Relaxed point defects in Nb6S6SeAs (P-6)

Each is one defect in a periodic cell, named by the atoms that it adds and removes. Nearby atoms may have rearranged, and its site needn't be the most stable one. Unless it was free, the lattice is the bulk crystal's, which may come from another functional.

One interstitial He atom (As4HeNb24S24Se4), relaxed in r2SCAN with the lattice free:
57
Lattice="-4.8565 -8.4117 0 -9.713 0 0 0 0 -13.9636" pbc="T T T"
S -8.021 -7.855 -13.955
Nb -10.48 -7.43 -13.956
S -12.675 -5.947 -13.955
Nb -7.834 -5.212 -13.956
Nb -11.078 -4.03 -13.956
S -8.696 -2.87 -13.955
Se -4.941 -2.753 -13.956
As -9.797 -5.557 -12.208
S -6.08 -5.411 -12.215
Nb -3.658 -4.331 -12.233
Nb -6.949 -3.075 -12.233
S -2.069 -2.411 -12.215
Nb -4.216 -0.853 -12.233
S -6.673 -0.437 -12.215
He -4.941 -8.359 -11.485
S -8.044 -7.881 -10.464
Nb -10.488 -7.426 -10.464
S -12.686 -5.914 -10.464
Nb -7.834 -5.222 -10.464
Nb -11.07 -4.024 -10.464
S -8.662 -2.877 -10.464
Se -4.941 -2.753 -10.465
As -9.797 -5.557 -8.721
S -6.079 -5.415 -8.715
Nb -3.656 -4.329 -8.696
Nb -6.948 -3.077 -8.696
S -2.066 -2.408 -8.715
Nb -4.218 -0.853 -8.696
S -6.677 -0.436 -8.715
S -8.023 -7.855 -6.974
Nb -10.481 -7.43 -6.974
S -12.674 -5.945 -6.974
Nb -7.834 -5.213 -6.974
Nb -11.077 -4.029 -6.974
S -8.695 -2.871 -6.974
Se -4.941 -2.753 -6.973
Nb -3.657 -4.33 -5.251
Nb -6.949 -3.077 -5.251
Nb -4.217 -0.853 -5.251
As -9.797 -5.557 -5.226
S -6.079 -5.415 -5.232
S -2.067 -2.409 -5.232
S -6.676 -0.436 -5.232
S -8.041 -7.881 -3.483
Nb -10.488 -7.426 -3.483
S -12.688 -5.916 -3.483
Nb -7.834 -5.221 -3.483
Nb -11.071 -4.025 -3.483
S -8.663 -2.875 -3.483
Se -4.941 -2.753 -3.483
As -9.797 -5.557 -1.74
S -6.08 -5.414 -1.733
Nb -3.657 -4.331 -1.715
Nb -6.949 -3.077 -1.715
S -2.067 -2.409 -1.733
Nb -4.217 -0.853 -1.715
S -6.676 -0.436 -1.733
